Relaxed structures: Fm-3m Ag(111) on Fm-3m Cu(100)

7 cells of Ag(111) on 8 of Cu(100), with [1-21] along [011]; the film is strained by +0.9% and −0.1% in the plane and −0.1% along its normal. The learned potential PET-MAD placed the film on the substrate, for up to three pairs of terminations. DFT then relaxed up to 6 Å on each side of the interface, with the rest of the substrate held and the rest of the film rigid, and the same atoms of each slab alone.

The interface (Ag35Cu56), relaxed in r2SCAN+rVV10:
91
Lattice="-5.0479 0 0 -2.5239 -10.0957 0 0 0 35.84" pbc="T T F"
Cu -5.048 -7.573 6.885
Cu -2.524 -7.573 6.885
Cu -5.048 -5.049 6.885
Cu -2.524 -5.049 6.885
Cu -5.048 -2.525 6.885
Cu -2.524 -2.525 6.885
Cu -2.524 -0.001 6.885
Cu 0 -0.001 6.885
Cu -6.311 -8.835 8.603
Cu -3.787 -8.835 8.603
Cu -6.311 -6.311 8.603
Cu -3.787 -6.311 8.603
Cu -3.787 -3.787 8.603
Cu -1.263 -3.787 8.603
Cu -3.787 -1.263 8.603
Cu -1.263 -1.263 8.603
Cu -5.047 -7.571 10.38
Cu -2.523 -7.571 10.38
Cu -5.047 -5.047 10.38
Cu -2.523 -5.047 10.38
Cu -5.047 -2.523 10.38
Cu -2.523 -2.523 10.38
Cu -2.523 0.001 10.38
Cu 0.001 0.001 10.38
Cu -6.31 -8.834 12.134
Cu -3.786 -8.834 12.134
Cu -6.31 -6.31 12.134
Cu -3.786 -6.31 12.134
Cu -3.786 -3.786 12.134
Cu -1.262 -3.786 12.134
Cu -3.786 -1.262 12.134
Cu -1.262 -1.262 12.134
Cu -5.046 -10.094 13.911
Cu -5.046 -7.573 13.91
Cu -2.526 -7.574 13.91
Cu -5.047 -5.049 13.906
Cu -2.525 -5.05 13.906
Cu -5.049 -2.522 13.906
Cu -2.523 -2.522 13.906
Cu -0.002 0.001 13.911
Cu -6.312 -8.834 15.682
Cu -3.787 -8.834 15.706
Cu -6.311 -6.309 15.676
Cu -3.786 -6.314 15.693
Cu -3.786 -3.79 15.676
Cu -1.262 -3.782 15.677
Cu -3.786 -1.264 15.677
Cu -1.261 -1.258 15.695
Cu -5.054 -5.045 17.441
Cu -2.516 -5.038 17.442
Cu -5.04 -2.535 17.444
Cu -2.531 -2.53 17.443
Cu -5.066 -7.567 17.457
Cu -2.509 -7.562 17.46
Cu -5.033 -0.007 17.46
Cu -2.543 -0.008 17.457
Ag -6.315 -8.824 19.532
Ag -6.315 -6.001 19.558
Ag -3.789 -4.417 19.624
Ag -1.265 -3.127 19.633
Ag -3.791 -1.549 19.554
Ag -3.791 -7.344 19.694
Ag -1.266 -0.197 19.697
Ag -2.926 -8.812 21.965
Ag -5.474 -7.379 21.954
Ag -2.925 -5.908 21.959
Ag -5.456 -4.508 21.954
Ag -2.933 -3.025 21.953
Ag -5.448 -1.621 21.961
Ag -2.95 -0.153 21.954
Ag -4.6 -8.807 24.298
Ag -2.076 -7.365 24.298
Ag -4.6 -5.923 24.298
Ag -2.076 -4.481 24.298
Ag -4.6 -3.038 24.298
Ag -2.076 -1.596 24.298
Ag -4.6 -0.154 24.298
Ag -6.278 -8.811 26.642
Ag -3.754 -7.369 26.642
Ag -6.278 -5.927 26.642
Ag -3.754 -4.484 26.642
Ag -1.23 -3.042 26.642
Ag -3.754 -1.6 26.642
Ag -1.23 -0.158 26.642
Ag -2.91 -8.808 28.994
Ag -5.434 -7.366 28.994
Ag -2.91 -5.923 28.994
Ag -5.434 -4.481 28.994
Ag -2.91 -3.039 28.994
Ag -5.434 -1.597 28.994
Ag -2.91 -0.154 28.994

The strained slab of Fm-3m Ag(111) alone (Ag35), relaxed in r2SCAN+rVV10:
35
Lattice="-5.0479 0 0 -2.5239 -10.0957 0 0 0 22.4" pbc="T T F"
Ag -6.306 -8.829 6.538
Ag -3.783 -7.388 6.537
Ag -6.307 -5.946 6.538
Ag -3.782 -4.503 6.538
Ag -1.259 -3.061 6.537
Ag -3.783 -1.619 6.538
Ag -1.258 -0.177 6.537
Ag -2.936 -8.824 8.865
Ag -5.46 -7.381 8.867
Ag -2.937 -5.94 8.866
Ag -5.461 -4.496 8.866
Ag -2.936 -3.055 8.866
Ag -0.412 -1.612 8.867
Ag -2.936 -0.17 8.866
Ag -4.606 -8.821 11.198
Ag -2.082 -7.379 11.198
Ag -4.606 -5.937 11.198
Ag -2.082 -4.494 11.198
Ag -4.606 -3.052 11.198
Ag -2.082 -1.61 11.198
Ag -4.606 -0.168 11.198
Ag -6.284 -8.825 13.542
Ag -3.76 -7.383 13.542
Ag -6.284 -5.94 13.542
Ag -3.76 -4.498 13.542
Ag -1.236 -3.056 13.542
Ag -3.76 -1.614 13.542
Ag -1.236 -0.171 13.542
Ag -2.916 -8.822 15.894
Ag -5.44 -7.379 15.894
Ag -2.916 -5.937 15.894
Ag -5.44 -4.495 15.894
Ag -2.916 -3.053 15.894
Ag -5.44 -1.61 15.894
Ag -2.916 -0.168 15.894
